Relaxed structures: R-3m Bi(0001) on R-3m RbLuO2(10-14)

6 cells of Bi(0001) on 4 of RbLuO2(10-14), with [10-10] along [20-2-1]; the film is strained by −0.8% and −3.9% in the plane and +3.7% along its normal. The learned potential PET-MAD placed the film on the substrate, for up to three pairs of terminations. DFT then relaxed up to 6 Å on each side of the interface, with the rest of the substrate held and the rest of the film rigid, and the same atoms of each slab alone.

The interface (Bi36Lu32O64Rb32), relaxed in r2SCAN+rVV10:
164
Lattice="0 7.5262 0 -13.4658 0 0 0 0 44.8" pbc="T T F"
Rb -11.777 4.44 6.557
Rb -8.411 4.44 6.557
Rb -5.045 4.44 6.557
Rb -1.678 4.44 6.557
O -10.101 6.816 6.89
O -6.734 6.816 6.89
O -3.368 6.816 6.89
O -0.002 6.816 6.89
Lu -11.784 0.636 7.181
Lu -8.418 0.636 7.181
Lu -5.051 0.636 7.181
Lu -1.685 0.636 7.181
O -10.099 2.181 7.279
O -6.732 2.181 7.279
O -3.366 2.181 7.279
O 0.001 2.181 7.279
O -11.783 0.789 9.307
O -8.416 0.789 9.307
O -5.05 0.789 9.307
O -1.683 0.789 9.307
Lu -10.1 2.297 9.501
Lu -6.733 2.297 9.501
Lu -3.367 2.297 9.501
Lu -0.001 2.297 9.501
Rb -13.464 5.937 9.492
Rb -10.097 5.937 9.492
Rb -6.731 5.937 9.492
Rb -3.365 5.937 9.492
O -11.782 3.724 9.782
O -8.416 3.724 9.782
O -5.049 3.724 9.782
O -1.683 3.724 9.782
O -10.099 2.307 11.78
O -6.733 2.307 11.78
O -3.366 2.307 11.78
O 0 2.307 11.78
Lu -11.783 3.76 12.038
Lu -8.416 3.76 12.038
Lu -5.05 3.76 12.038
Lu -1.683 3.76 12.038
Rb -11.783 7.523 12.038
Rb -8.416 7.523 12.038
Rb -5.05 7.523 12.038
Rb -1.683 7.523 12.038
O -10.099 5.214 12.296
O -6.733 5.214 12.296
O -3.366 5.214 12.296
O 0 5.214 12.296
O -11.783 3.813 14.276
O -8.416 3.813 14.276
O -5.05 3.813 14.276
O -1.683 3.813 14.276
Rb -10.099 1.503 14.534
Rb -6.733 1.503 14.534
Rb -3.366 1.503 14.534
Rb 0 1.503 14.534
Lu -10.099 5.266 14.534
Lu -6.733 5.266 14.534
Lu -3.366 5.266 14.534
Lu 0 5.266 14.534
O -11.783 6.719 14.793
O -8.416 6.719 14.793
O -5.05 6.719 14.793
O -1.683 6.719 14.793
O -10.099 5.318 16.773
O -6.733 5.318 16.773
O -3.366 5.318 16.773
O 0 5.318 16.773
Rb -11.783 3.009 17.031
Rb -8.416 3.009 17.031
Rb -5.05 3.009 17.031
Rb -1.683 3.009 17.031
Lu -11.783 6.772 17.031
Lu -8.416 6.772 17.031
Lu -5.05 6.772 17.031
Lu -1.683 6.772 17.031
O -10.099 0.699 17.289
O -6.733 0.699 17.289
O -3.366 0.699 17.289
O 0 0.699 17.289
O -11.783 6.824 19.269
O -8.416 6.824 19.269
O -5.05 6.824 19.269
O -1.683 6.824 19.269
Lu -10.099 0.751 19.527
Lu -6.733 0.751 19.527
Lu -3.366 0.751 19.527
Lu 0 0.751 19.527
Rb -10.099 4.515 19.527
Rb -6.733 4.515 19.527
Rb -3.366 4.515 19.527
Rb 0 4.515 19.527
O -11.783 2.205 19.785
O -8.416 2.205 19.785
O -5.05 2.205 19.785
O -1.683 2.205 19.785
O -10.103 0.814 21.766
O -6.731 0.811 21.764
O -3.363 0.818 21.767
O -0.001 0.821 21.767
Lu -11.781 2.232 22.019
Lu -8.415 2.219 22.033
Lu -5.052 2.225 22.026
Lu -1.684 2.238 22.013
Rb -1.685 6.096 22.041
Rb -11.777 6.094 22.054
Rb -8.413 6.094 22.096
Rb -5.056 6.093 22.073
O -13.463 3.728 22.247
O -10.093 3.716 22.272
O -6.737 3.712 22.282
O -3.372 3.723 22.255
O -11.797 2.349 24.225
O -8.422 2.324 24.237
O -5.036 2.335 24.233
O -1.678 2.361 24.218
Lu -10.109 3.813 24.384
Lu -6.728 3.796 24.397
Lu -3.361 3.842 24.363
Lu -0.003 3.858 24.354
O -1.687 5.192 24.641
O -11.774 5.18 24.66
O -8.414 5.15 24.749
O -5.059 5.165 24.693
Rb -3.34 0.131 24.803
Rb -0.013 0.151 24.778
Rb -10.13 0.093 24.863
Rb -6.715 0.059 24.921
Bi -8.658 5.919 27.78
Bi -10.896 2.302 27.877
Bi -6.428 2.326 27.906
Bi -1.949 2.278 27.856
Bi -4.19 5.946 27.851
Bi -13.15 5.963 27.878
Bi -13.163 3.459 29.54
Bi -10.878 7.232 29.487
Bi -6.443 7.233 29.473
Bi -1.945 7.237 29.516
Bi -8.675 3.495 29.583
Bi -4.167 3.476 29.575
Bi -13.156 0.928 32.087
Bi -8.668 0.933 32.093
Bi -4.181 0.929 32.09
Bi -10.918 4.709 32.095
Bi -6.423 4.71 32.095
Bi -1.933 4.709 32.096
Bi -10.912 2.163 33.746
Bi -6.424 2.163 33.746
Bi -1.935 2.163 33.746
Bi -13.156 5.926 33.746
Bi -8.668 5.926 33.746
Bi -4.179 5.926 33.746
Bi -13.164 3.348 36.34
Bi -8.676 3.348 36.34
Bi -4.187 3.348 36.34
Bi -10.92 7.111 36.34
Bi -6.431 7.111 36.34
Bi -1.943 7.111 36.34
Bi -13.163 0.812 37.991
Bi -8.675 0.812 37.991
Bi -4.186 0.812 37.991
Bi -10.919 4.575 37.991
Bi -6.43 4.575 37.991
Bi -1.942 4.575 37.991

The strained slab of R-3m Bi(0001) alone (Bi36), relaxed in r2SCAN+rVV10:
36
Lattice="0 7.5262 0 -13.4658 0 0 0 0 24" pbc="T T F"
Bi -10.916 2.379 6.938
Bi -6.428 2.379 6.938
Bi -1.939 2.379 6.938
Bi -13.161 6.142 6.938
Bi -8.672 6.142 6.938
Bi -4.184 6.142 6.938
Bi -13.161 3.605 8.597
Bi -8.672 3.605 8.597
Bi -4.184 3.605 8.597
Bi -10.917 7.368 8.597
Bi -6.428 7.368 8.597
Bi -1.939 7.368 8.597
Bi -13.158 1.032 11.174
Bi -8.669 1.032 11.174
Bi -4.181 1.032 11.174
Bi -10.914 4.795 11.174
Bi -6.425 4.795 11.174
Bi -1.937 4.795 11.174
Bi -10.913 2.256 12.828
Bi -6.425 2.256 12.828
Bi -1.936 2.256 12.828
Bi -13.157 6.019 12.828
Bi -8.669 6.019 12.828
Bi -4.18 6.019 12.828
Bi -13.165 3.442 15.422
Bi -8.677 3.442 15.422
Bi -4.188 3.442 15.422
Bi -10.921 7.205 15.422
Bi -6.432 7.205 15.422
Bi -1.944 7.205 15.422
Bi -13.164 0.905 17.072
Bi -8.675 0.905 17.072
Bi -4.187 0.905 17.072
Bi -10.92 4.668 17.072
Bi -6.431 4.668 17.072
Bi -1.943 4.668 17.072
